Relaxed structures: Ir3Cd on amorphous HfO2

The learned potential PET-MAD made the oxide and the electrode by melting and quenching. DFT then relaxed the atoms toward forces of 0.1 eV/Å.

A periodic stack of oxide and electrode (Cd19Hf42Ir57O84), relaxed in r2SCAN:
202
Lattice="10.5 0 0 0 10.5 0 0 0 27.3519" pbc="T T T"
Hf 6.066 3.909 0.012
Hf 2.29 4.495 0.393
Hf 10.264 8.587 0.57
Hf 7.766 1.14 0.72
O 5.83 2.017 0.815
O 9.745 2.002 0.833
O 7.559 5.24 0.796
O 1.28 10.145 0.961
O 10.421 4.72 1.081
O 9.025 9.967 1.354
O 1.81 2.615 1.495
O 1.3 7.695 1.581
O 3.856 9.229 1.763
O 6.617 10.152 1.79
O 5.438 4.537 1.917
O 6.614 7.325 1.968
O 9.409 7.417 2.107
O 7.677 2.821 2.235
O 2.196 5.331 2.207
O 3.986 1.198 2.639
Hf 9.653 3.142 2.599
Hf 7.967 8.752 2.688
Hf 5.529 2.684 2.774
Hf 7.091 5.474 2.825
Hf 0.511 6.159 2.821
Hf 2.108 9.141 2.789
Hf 5.159 10.116 3.187
Hf 2.315 2.238 3.325
O 9.07 4.972 3.357
O 1.38 0.391 3.721
O 9.151 1.699 3.995
O 0.757 3.348 3.971
O 3.902 3.3 3.994
O 6.158 1.234 4.096
O 1.228 7.794 4.106
O 6.473 3.974 4.282
O 6.473 9.01 4.261
O 3.698 9.107 4.289
O 9.103 9.292 4.272
O 7.58 6.725 4.492
Hf 10.279 0.354 5.077
O 0.301 5.704 5.126
O 4.747 6.052 5.115
Hf 7.532 2.159 5.316
Hf 4.702 4.154 5.626
Hf 8.817 5.623 5.607
Hf 4.436 7.858 5.706
O 8.847 3.64 5.893
Hf 7.761 8.855 5.856
Hf 0.843 7.611 6.128
O 8.223 0.365 6.165
O 0.554 1.815 6.277
Hf 0.753 3.825 6.258
O 2.786 3.813 6.332
O 0.506 9.524 6.404
O 5.982 2.775 6.524
O 9.168 7.486 6.468
O 2.76 7.613 6.673
O 5.998 8.462 6.811
Cd 0.929 0.905 8.23
Cd 7.139 2.891 8.441
Cd 3.525 3.023 8.418
Ir 10.257 4.955 8.465
Cd 5.333 5.44 8.664
Cd 2.11 6.209 8.993
Cd 5.755 8.225 9.204
Cd 8.632 0.342 9.322
Cd 5.379 0.794 9.582
Ir 7.824 5.151 9.699
Cd 2.724 9.741 9.73
Ir 1.292 3.458 9.971
Cd 8.586 7.701 10.029
Ir 9.279 3.019 10.122
Ir 0.49 1.103 10.816
Ir 3.718 4.538 10.783
Ir 3.191 1.897 10.963
Ir 5.831 3.188 11.001
Ir 3.817 7.404 10.961
Ir 6.928 9.725 11.144
Cd 1.16 7.836 11.285
Cd 10.401 5.412 11.455
Ir 5.976 5.817 11.487
Ir 4.316 10.076 11.942
Ir 8.494 1.202 12.01
Ir 9.599 9.402 12.03
Ir 8.039 4.162 12.085
Ir 2.095 3.68 12.549
Ir 1.679 10.277 12.56
Ir 5.984 1.397 12.781
Ir 10.211 2.893 12.859
Ir 5.697 7.969 12.882
Ir 3.575 5.763 12.996
Cd 8.297 6.984 13.123
Ir 3.189 8.282 13.463
Ir 3.359 1.602 13.563
Ir 7.516 9.797 13.67
Cd 5.827 4.174 13.758
Ir 10.235 0.549 14.122
Ir 0.52 8.497 14.084
Ir 7.979 2.055 14.355
Ir 0.711 4.441 14.637
Ir 8.646 4.444 14.58
Ir 4.839 10.125 14.601
Ir 2.133 6.572 15.04
Ir 3.268 3.998 15.107
Ir 2.208 10.147 15.163
Ir 4.886 6.293 15.289
Ir 5.177 2.092 15.436
Ir 9.909 6.56 15.353
Ir 1.405 2.047 15.5
Ir 6.545 8.265 15.525
Ir 9.123 9.181 15.805
Ir 7.07 0.324 16.055
Ir 7.344 5.923 16.134
Ir 3.725 8.43 16.4
Ir 9.452 1.36 16.548
Ir 7.524 3.139 16.706
Ir 0.996 8.321 16.828
Ir 5.245 4.221 16.914
Ir 1.399 4.137 17.126
Ir 4.768 0.133 17.187
Ir 3.34 2.2 17.349
Ir 3.248 5.969 17.29
Ir 9.375 4.816 17.464
Ir 9.155 7.349 17.676
Ir 7.252 8.9 17.921
Ir 2.328 10.272 18.009
Ir 0.887 1.827 18.137
Ir 0.905 6.263 18.391
Cd 5.803 6.649 18.378
Cd 9.88 9.957 18.632
Cd 6.935 1.06 18.762
Ir 9.138 2.762 18.789
Cd 3.796 4.112 19.243
Cd 3.22 7.943 19.155
O 0.148 5.904 20.223
O 6.831 5.082 20.79
O 9.316 3.29 20.933
O 4.864 7.145 20.989
Hf 1.776 10.353 20.958
O 2.67 4.34 21.093
O 10.325 9.767 21.142
O 7.223 1.01 21.211
Hf 0.628 4.211 21.219
O 8.654 7.967 21.222
Hf 7.309 3.236 21.271
O 2.032 8.189 21.345
Hf 6.901 7.009 21.405
O 1.788 1.783 21.527
O 5.1 2.535 21.485
Hf 0.123 7.489 21.537
O 3.79 9.953 21.543
O 6.431 9.108 21.951
Hf 5.393 0.541 22.158
Hf 8.354 9.905 22.156
Hf 3.263 2.92 22.393
Hf 3.875 8.014 22.402
O 0.662 5.739 22.58
O 7.751 6.346 23.129
O 9.1 1.082 23.192
O 1.046 3.428 23.221
O 1.435 10.358 23.17
O 7.346 3.547 23.252
O 10.406 7.978 23.488
O 3.987 1.385 23.567
O 4.866 6.234 23.68
O 6.584 0.621 23.77
Hf 0.378 1.555 23.762
O 2.505 7.24 23.949
O 4.692 8.856 24.088
O 8.23 9.121 24.059
O 3.275 3.802 24.247
Hf 6.519 5.256 24.318
Hf 1.603 5.209 24.364
Hf 1.325 8.977 24.615
Hf 7.745 2.053 24.788
Hf 8.934 7.313 24.878
O 9.624 2.729 25.062
Hf 6.417 9.511 25.084
O 6.773 7.445 25.173
O 5.929 3.201 25.281
O 10.421 5.623 25.32
Hf 4.13 2.234 25.448
Hf 4.119 7.142 25.429
O 0.623 0.463 25.491
O 8.037 5.387 25.666
O 5.101 0.419 25.966
O 0.082 8.294 25.969
O 2.808 8.776 26.048
O 7.701 0.431 26.175
O 2.634 5.856 26.175
O 5.439 5.679 26.328
O 1.119 3.431 26.411
Hf 9.567 4.193 26.575
O 2.905 1.186 26.708
O 7.85 2.95 26.787
O 5.266 8.418 26.812
O 8.495 7.871 26.936
O 3.963 3.589 27.106
Hf 3.849 9.946 27.211
Hf 0.985 1.401 27.266
Hf 6.804 6.959 27.278

A periodic stack of oxide and electrode (Cd19Hf42Ir57O84), relaxed in r2SCAN:
202
Lattice="10.5 0 0 0 10.5 0 0 0 26.9384" pbc="T T T"
O 3.999 3.645 0.175
O 1.49 6.015 0.155
O 8.366 3.421 0.413
Hf 6.293 2.873 0.492
Hf 5.454 10.281 0.475
Hf 5.809 6.906 0.725
O 1.412 8.517 0.743
O 4.24 8.611 0.832
O 6.935 8.775 0.785
O 3.937 6.127 0.982
O 9.513 8.243 1.136
O 9.88 5.316 1.197
O 2.039 0.624 1.313
Hf 10.252 3.349 1.279
O 4.767 1.598 1.368
Hf 0.166 10.042 1.513
O 7.517 6.219 1.673
O 1.936 3.193 1.787
Hf 0.492 6.91 1.847
Hf 3.615 4.455 2.104
O 5.602 4.094 2.151
O 10.329 1.6 2.267
O 7.197 2.209 2.513
Hf 7.882 8.248 2.572
O 5.707 10.1 2.55
O 8.8 10.113 2.648
O 5.703 7.524 2.906
O 2.346 7.625 2.912
Hf 4.083 8.826 3.029
Hf 2.047 1.457 3.235
Hf 7.244 4.345 3.295
Hf 5.421 1.462 3.424
O 1.117 5.43 3.398
O 9.532 7.308 3.488
O 9.194 3.593 3.552
O 0.935 10.145 3.598
Hf 8.745 1.329 3.652
O 3.687 2.78 3.677
O 3.651 0.233 3.79
O 3.96 5.425 3.855
O 7.408 5.896 4.525
O 7.432 8.597 4.548
O 6.066 3.428 4.633
O 6.952 0.799 4.67
O 0.974 2.341 4.666
Hf 2.429 6.656 4.678
Hf 0.385 4.201 4.82
O 4.023 7.995 4.929
Hf 5.881 7.027 5.212
O 9.349 0.534 5.424
Hf 4.232 3.93 5.39
O 0.86 7.695 5.409
Hf 9.034 7.074 5.464
Hf 0.533 9.714 5.524
O 2.194 4.757 5.722
O 9.738 5.292 6.058
Hf 7.585 9.896 6.059
O 4.938 5.6 6.3
O 2.198 10.217 6.412
O 9.377 8.808 6.485
O 4.183 2.337 6.62
O 7.158 7.49 6.659
O 5.722 10.082 6.795
Hf 3.942 0.415 7.13
Cd 1.699 4.194 8.143
Cd 3.946 6.158 8.22
Cd 10.187 1.872 8.418
Cd 9.531 5.382 8.514
Cd 2.46 8.661 8.512
Cd 4.991 2.722 8.865
Cd 9.889 8.322 9.207
Cd 6.555 6.666 9.295
Cd 6.22 9.666 9.339
Ir 3.714 0.249 9.699
Ir 1.595 6.496 9.732
Ir 2.054 2.345 10.045
Ir 1.012 10.417 10.031
Ir 8.729 0.208 10.178
Ir 8.415 3.07 10.345
Ir 3.559 4.548 10.439
Ir 4.17 7.431 10.616
Ir 0.308 4.443 10.768
Ir 6.402 1.43 11.003
Ir 6.157 4.075 10.976
Ir 8.354 5.582 10.963
Ir 10.434 1.809 11.417
Ir 4.075 2.206 11.542
Ir 2.025 8.561 11.614
Cd 7.804 8.529 11.677
Ir 10.407 7.046 11.82
Ir 2.372 6.029 12.181
Ir 6.1 6.357 12.226
Ir 2.18 0.555 12.323
Ir 10.208 9.822 12.28
Cd 4.95 10.01 12.407
Ir 8.232 1.245 12.643
Ir 9.326 3.698 12.733
Cd 1.833 3.275 12.899
Ir 4.414 4.386 12.977
Ir 4.042 7.645 13.29
Ir 7.003 4.133 13.639
Ir 8.475 6.372 13.572
Ir 5.494 2.036 13.671
Ir 0.438 5.528 13.876
Ir 6.539 8.245 14.226
Ir 2.238 9.226 14.198
Ir 10.332 8.141 14.327
Cd 0.169 1.187 14.508
Ir 8.357 9.921 14.527
Ir 2.868 5.631 14.832
Ir 5.476 6.003 14.78
Cd 3.077 1.225 14.948
Ir 7.862 1.931 15.075
Ir 9.136 4.231 15.217
Ir 1.267 3.603 15.549
Ir 4.251 3.588 15.533
Cd 5.681 10.475 15.672
Ir 3.953 7.967 15.853
Ir 7.608 6.541 16.219
Ir 6.76 4.094 16.254
Ir 10.268 6.282 16.279
Ir 1.318 8.38 16.447
Ir 9.162 8.597 16.648
Ir 9.759 2.468 17.013
Ir 8.138 0.41 17.132
Ir 5.098 5.929 17.314
Ir 2.483 6.279 17.315
Ir 2.04 2.101 17.501
Ir 4.641 1.943 17.574
Cd 3.315 10.014 17.555
Cd 0.331 10.471 17.835
Cd 6.377 8.322 17.927
Ir 0.836 4.406 18.022
Ir 8.749 4.849 18.027
Ir 3.504 4.092 18.152
Ir 6.229 3.736 18.614
Ir 6.179 0.429 18.714
Ir 0.201 6.82 18.698
Ir 8.105 2.104 19.061
Cd 4.085 6.393 19.731
Hf 0.896 2.479 19.942
O 2.197 1.032 20.277
O 6.342 4.92 20.271
O 7.142 7.763 20.307
Hf 8.182 6.09 20.458
O 9.553 1.972 20.637
O 10.01 7.202 20.604
O 5.324 10.191 20.582
O 1.677 3.887 21.109
Hf 3.792 0.755 21.401
O 4.37 2.766 21.537
Hf 0.92 5.911 21.471
O 2.993 6.348 21.604
O 8.83 9.804 21.553
O 9.549 5.036 21.741
Hf 6.797 9.152 21.694
Hf 5.97 3.967 21.944
Hf 8.812 1.189 22.373
O 7.2 5.676 22.44
O 3.029 9.529 22.44
O 6.941 0.474 22.665
O 7.523 2.973 22.652
Hf 2.818 3.536 22.808
O 1.028 7.527 22.817
O 2.372 1.648 22.925
O 5.295 7.911 22.853
Hf 9.948 8.787 23.027
Hf 3.217 7.649 23.148
O 7.973 8.127 23.204
O 0.017 0.226 23.302
O 1.233 4.831 23.339
O 4.671 0.796 23.423
O 4.652 4.647 23.356
Hf 8.799 4.428 23.48
O 9.769 2.683 23.79
Hf 6.658 6.942 24.118
Hf 2.998 0.13 24.259
Hf 6.289 0.956 24.609
O 8.357 0.603 24.689
O 7.313 5.049 24.752
O 2.857 6.148 24.944
O 2.841 3.467 24.969
O 2.899 8.713 24.951
O 9.82 8.759 24.979
Hf 10.258 1.26 25.118
O 9.789 5.197 25.197
Hf 1.291 4.851 25.346
O 5.827 2.863 25.365
Hf 4.689 4.662 25.415
O 6.292 9.562 25.37
O 1.661 0.855 25.546
O 5.139 6.789 25.594
O 7.743 7.266 25.927
O 4.137 0.673 25.991
Hf 8.294 9.341 26.096
O 0.621 2.994 26.424
Hf 2.839 7.517 26.62
Hf 8.306 5.444 26.658
O 6.921 1.009 26.827
O 9.712 0.27 26.864
Hf 2.749 1.976 26.908
O 6.242 4.968 26.886

A periodic stack of oxide and electrode (Cd19Hf42Ir57O84), relaxed in r2SCAN:
202
Lattice="10.5 0 0 0 10.5 0 0 0 26.8858" pbc="T T T"
O 2.835 7.578 0.341
Hf 0.772 0.638 0.352
O 0.377 9.099 0.422
Hf 4.468 5.785 0.511
O 9.111 0.505 0.619
Hf 7.376 3.777 0.565
O 8.875 7.372 0.619
O 7.054 9.289 0.732
O 6.561 5.603 0.846
Hf 3.433 2.89 1.141
O 4.64 0.935 1.233
Hf 0.914 7.356 1.274
O 6.899 1.798 1.375
O 5.065 7.467 1.619
Hf 3.924 9.263 1.6
O 2.236 10.33 1.637
O 1.437 3.347 1.72
Hf 7.111 7.461 1.69
O 4.053 4.669 2.131
O 8.551 3.578 2.193
O 0.29 1.062 2.355
Hf 8.825 1.546 2.361
O 0.539 5.845 2.683
O 2.461 8.081 2.858
O 10.355 8.349 2.916
Hf 5.626 1.3 3.044
O 3.826 2.382 3.163
O 4.754 9.928 3.369
Hf 1.029 9.973 3.397
O 7.55 0.56 3.472
O 7.859 6.022 3.459
O 7.162 8.376 3.464
O 6.224 3.267 3.741
Hf 0.793 3.902 3.673
O 9.511 2.548 4.139
Hf 4.372 4.103 4.161
Hf 9.806 6.855 4.157
Hf 8.013 4.037 4.43
O 2.463 4.889 4.387
O 4.8 6.127 4.4
Hf 2.764 6.936 4.458
O 9.893 10.447 4.646
O 2.395 10.312 4.713
O 9.887 4.905 4.817
Hf 6.573 6.965 4.913
Hf 7.689 9.765 5.032
O 5.861 0.786 5.287
O 1.323 2.77 5.287
O 0.968 7.055 5.307
Hf 4.204 9.91 5.415
O 8.626 7.88 5.536
O 6.087 8.721 5.829
Hf 9.729 1.494 5.916
O 7.151 5.319 5.855
O 3.566 8.04 5.871
O 4.369 3.228 6.046
O 7.777 2.756 6.134
O 8.343 0.199 6.681
O 3.845 0.786 6.889
Hf 5.87 2.1 6.871
Hf 2.393 2.297 6.937
O 0.774 1.079 7.067
Cd 1.203 5.502 7.095
Cd 9.746 7.972 7.559
Cd 8.094 4.955 7.766
Cd 4.19 7.301 7.993
Cd 7.487 9.942 8.67
Cd 3.757 10.03 8.854
Cd 0.385 0.334 9.032
Ir 1.376 3.556 9.102
Ir 1.547 8.142 9.069
Ir 10.325 5.932 9.333
Ir 4.129 3.582 9.485
Ir 5.79 1.396 9.63
Ir 2.566 5.786 9.62
Ir 9.208 3.607 9.756
Ir 6.692 3.729 9.971
Ir 5.118 5.867 10.235
Ir 5.834 8.377 10.207
Ir 2.691 1.574 10.396
Ir 9.751 8.742 10.374
Cd 7.886 6.385 10.499
Ir 8.641 0.912 10.644
Ir 3.434 7.981 10.957
Ir 0.307 2.24 11.194
Ir 1.632 9.743 11.239
Ir 1.022 7.084 11.346
Ir 2.433 3.982 11.636
Ir 4.41 10.375 11.552
Ir 7.625 9.203 11.706
Ir 10.332 4.807 11.823
Ir 4.588 2.468 11.922
Ir 8.315 3.002 12.123
Ir 6.68 0.993 12.295
Ir 6.153 4.639 12.277
Ir 3.948 6.078 12.585
Ir 10.09 10.475 12.595
Ir 9.294 7.444 12.71
Ir 6.302 7.206 12.877
Cd 2.186 1.286 13.16
Ir 1.551 5.834 13.537
Ir 4.009 8.637 13.453
Ir 1.193 8.455 13.771
Cd 8.32 5.09 13.947
Ir 4.744 0.857 14.147
Ir 6.439 2.895 14.109
Cd 3.545 3.788 14.141
Ir 6.674 9.55 14.117
Ir 8.443 1.236 14.294
Cd 0.241 3.44 14.264
Ir 9.191 9.199 14.642
Ir 4.722 6.536 14.994
Ir 0.444 0.844 15.193
Ir 10.081 6.828 15.199
Ir 7.363 7.269 15.3
Ir 2.693 9.908 15.267
Ir 2.13 6.725 15.92
Ir 4.982 8.866 15.993
Ir 6.346 4.834 16.051
Ir 5.074 2.576 16.234
Ir 2.375 2.421 16.295
Ir 7.842 2.762 16.345
Ir 6.51 0.41 16.367
Ir 0.505 8.931 16.471
Ir 3.761 4.849 16.584
Ir 9.007 0.292 16.79
Ir 10.33 2.686 17.028
Ir 3.977 0.497 17.222
Cd 8.938 5.213 17.184
Ir 1.302 4.655 17.401
Ir 1.264 0.525 17.647
Cd 8.512 8.28 17.828
Cd 5.888 6.762 17.886
Cd 3.044 8.399 18.029
Ir 0.59 7.085 18.16
Cd 3.713 3.14 18.637
Cd 5.873 9.497 18.649
Cd 8.38 1.872 18.952
O 1.086 0.229 19.77
Hf 1.32 4.925 20.086
O 3.301 4.975 20.146
O 0.116 6.63 20.278
Hf 0.53 8.816 20.346
O 9.088 9.305 20.346
O 3.734 1.86 20.36
O 1.058 3.024 20.891
Hf 4.975 5.684 20.86
O 4.458 7.665 20.91
O 7.576 1.5 20.999
O 5.887 3.707 20.967
Hf 2.066 1.248 21.232
Hf 5.482 1.681 21.426
O 9.332 4.512 21.415
O 5.859 10.118 21.418
O 7.039 5.872 21.794
O 2.085 9.549 21.777
Hf 8.02 9.991 21.817
Hf 9.087 6.632 21.864
Hf 4.152 9.191 22.062
Hf 7.526 3.853 22.285
O 1.621 5.179 22.299
O 10.437 8.139 22.26
O 3.833 0.841 22.61
O 7.634 8.106 22.595
Hf 0.301 3.66 22.803
O 4.451 5.751 22.774
O 9.388 0.078 23.115
O 6.304 2.287 23.141
O 1.38 1.845 23.161
O 9.028 2.874 23.471
O 9.387 5.774 23.6
Hf 6.252 6.797 23.669
O 4.863 8.416 23.732
Hf 0.584 9.15 23.881
O 6.694 4.708 24.025
Hf 2.757 5.41 23.964
O 3.674 3.433 24.18
O 2.05 7.357 24.233
Hf 2.968 1.447 24.495
O 1.105 4.25 24.629
O 2.451 9.921 24.665
Hf 5.573 3.206 24.818
Hf 9 1.431 24.891
O 9.842 8.121 25.005
O 4.877 1.279 25.233
O 10.464 0.048 25.346
O 4.432 6.344 25.329
O 7.302 7.102 25.287
O 7.665 10.389 25.292
Hf 3.52 8.259 25.366
Hf 9.105 6.27 25.544
O 7.287 2.385 25.819
O 10.308 2.34 26.275
O 2.374 1.834 26.462
O 8.952 4.496 26.46
Hf 8.895 9.22 26.533
Hf 6.166 0.475 26.637
O 0.466 6.089 26.648
O 4.649 9.458 26.551
Hf 0.79 4.088 26.658
O 5.204 3.662 26.848
O 2.797 4.582 26.762

A periodic stack of oxide and electrode (Cd19Hf42Ir57O84), relaxed in r2SCAN:
202
Lattice="10.5 0 0 0 10.5 0 0 0 27.0214" pbc="T T T"
Hf 2.67 4.162 0.007
Hf 8.432 4.667 0.104
Hf 3.06 9.336 0.088
Hf 8.122 9.71 0.077
Hf 0.026 1.851 0.295
Hf 5.651 1.95 0.367
O 1.855 0.579 0.484
Hf 5.586 6.862 0.457
O 9.686 8.505 0.553
O 4.428 0.362 0.885
O 1.917 5.706 1.145
O 6.734 8.506 1.106
O 7.076 0.668 1.207
O 9.017 2.921 1.211
O 7.171 5.679 1.335
O 3.913 3.01 1.403
O 9.856 5.546 1.401
O 1.586 8.251 1.371
O 1.254 3.157 1.455
O 4.116 8.401 1.586
O 9.647 0.429 1.747
O 4.521 5.966 1.902
O 6.38 2.901 2.128
Hf 2.886 1.256 2.252
Hf 10.465 9.183 2.414
Hf 5.784 9.789 2.459
Hf 2.901 7.028 2.557
Hf 8.128 1.897 2.837
Hf 0.683 4.68 2.824
Hf 5.032 4.255 2.936
O 1.549 10.399 3.009
Hf 8.105 5.942 3.181
O 8.978 7.846 3.218
O 4.222 0.244 3.432
O 0.889 6.684 3.415
O 7.345 0.188 3.619
O 9.189 4.276 3.621
O 2.802 5.006 3.61
O 6.333 5.397 3.788
O 2.115 2.213 3.889
O 5.677 8.567 3.97
O 9.685 1.704 4.354
O 3.048 7.772 4.439
O 10.232 9.638 4.521
O 4.609 3.312 4.588
Hf 1.034 0.688 4.857
O 7.396 2.534 4.884
O 0.729 4.536 4.994
O 8.138 6.414 5.221
Hf 4.368 9.395 5.236
Hf 1.8 6.402 5.301
Hf 9.277 8.049 5.274
Hf 2.696 3.508 5.419
Hf 7.579 0.455 5.679
Hf 9.537 3.293 5.663
O 2.53 10.195 5.806
O 5.646 0.453 5.943
O 7.743 8.961 6.078
O 0.936 2.32 6.198
Hf 5.79 2.884 6.288
O 0.347 7.297 6.305
O 2.925 5.283 6.437
O 6.063 4.88 6.506
Hf 6.54 6.838 6.49
O 4.9 7.995 6.606
O 3.808 2.492 6.69
Ir 8.258 1.904 7.903
Cd 2.179 10.046 7.942
Ir 7.59 4.464 7.96
Ir 0.359 1.746 8.228
Ir 10.273 6.876 8.26
Cd 9.566 9.73 8.381
Ir 10.077 4.262 8.535
Cd 3.364 6.491 8.489
Cd 6.378 10.496 8.631
Cd 3.223 2.398 8.7
Ir 7.891 7.024 8.776
Ir 6.057 2.773 9.217
Ir 5.569 8 9.347
Ir 5.881 5.308 9.775
Ir 1.175 8.291 9.771
Ir 1.197 5.674 10.08
Ir 1.096 3.149 10.253
Ir 3.445 9.066 10.333
Ir 1.542 0.609 10.428
Ir 9.423 1.247 10.356
Ir 3.543 4.505 10.396
Ir 8.409 4.898 10.403
Ir 4.42 0.864 10.593
Ir 8.136 9.401 10.813
Ir 9.742 7.111 11.08
Ir 6.885 1.204 11.179
Ir 7.053 7.135 11.261
Ir 4.481 6.811 11.642
Ir 5.45 3.257 11.72
Ir 5.666 9.295 11.732
Ir 0.094 9.502 11.786
Ir 2.891 2.353 12.077
Ir 8.395 3.031 12.178
Ir 10.417 4.766 12.248
Ir 1.878 7.473 12.178
Ir 0.33 2.006 12.478
Ir 2.563 4.891 12.682
Ir 8.716 0.49 12.874
Ir 7.852 5.508 12.969
Cd 2.813 10.012 13.042
Ir 5.023 1.11 13.137
Ir 8.63 8.297 13.309
Ir 5.299 5.052 13.557
Ir 6.061 7.533 13.725
Ir 3.545 6.823 14.126
Ir 0.598 8.804 14.216
Ir 1.014 6.184 14.335
Ir 6.694 10.016 14.266
Ir 3.798 3.114 14.383
Cd 6.747 2.836 14.458
Ir 1.205 3.461 14.517
Ir 9.37 2.217 14.715
Ir 9.418 4.806 14.795
Ir 1.069 0.861 14.918
Ir 4.391 9.081 15.258
Ir 9.152 10.106 15.296
Ir 7.103 5.75 15.47
Ir 9.474 7.307 15.562
Ir 4.734 1.066 15.742
Ir 2.232 7.845 16.032
Ir 2.745 5.143 16.104
Ir 2.529 2.445 16.526
Cd 7.103 8.435 16.486
Ir 2.639 10.282 16.581
Ir 8.241 3.509 16.775
Cd 5.367 3.883 16.783
Cd 4.833 6.791 16.816
Cd 7.243 0.947 16.919
Cd 0.354 4.334 17.264
Cd 10.264 1.465 17.38
Cd 0.146 9.084 17.383
Cd 8.512 6.03 17.851
Cd 4.17 1.149 18.417
Cd 2.934 4.139 18.634
Cd 1.954 6.949 18.556
Cd 7.353 3.32 19.207
O 2.777 8.627 20.184
O 0.191 7.449 20.279
O 4.279 0.863 20.699
O 2.989 3.522 20.803
O 0.697 1.082 20.876
O 8.96 3.141 20.877
Hf 0.915 9.303 20.869
O 6.116 8.488 20.963
O 9.371 9.802 21.134
O 7.37 0.923 21.163
O 6.254 3.585 21.203
O 8.04 5.907 21.255
O 4.306 6.231 21.375
Hf 4.173 9.308 21.414
Hf 2.441 1.771 21.633
Hf 9.342 1.37 21.699
Hf 6.166 6.634 21.812
Hf 5.712 1.794 22
Hf 10.07 6.695 21.989
O 2.402 10.222 22.099
Hf 3.002 4.974 22.165
Hf 7.625 9.484 22.187
Hf 7.95 4.088 22.351
O 1.115 5.471 22.639
O 0.834 8.255 22.648
O 5.766 10.365 22.872
O 8.79 7.897 22.971
O 3.933 1.808 23.087
O 1.681 2.917 23.204
O 9.341 2.727 23.343
O 3.877 8.543 23.282
O 8.439 0.371 23.447
O 6.387 7.909 23.435
O 6.621 5.414 23.456
O 6.674 2.782 23.635
O 9.264 5.322 23.565
O 3.969 4.58 23.756
Hf 2.053 9.147 24.009
Hf 0.365 4.097 24.324
O 1.295 0.416 24.363
Hf 7.92 6.84 24.552
Hf 5.526 9.368 24.723
Hf 2.807 1.666 24.763
Hf 8.106 1.808 24.892
Hf 5.479 4.359 25.03
O 3.625 10.301 25.243
O 7.489 8.634 25.508
O 6.482 0.569 25.68
O 1.266 5.313 25.723
O 9.517 3.342 25.773
O 1.713 8.231 25.811
O 4.294 2.701 25.852
O 1.526 2.811 25.875
O 6.698 5.863 25.911
O 9.273 6.272 26.019
O 4.683 8.188 26.145
O 9.246 0.705 26.161
O 6.922 3.239 26.282
O 4.315 5.253 26.461
Hf 0.517 6.868 26.997
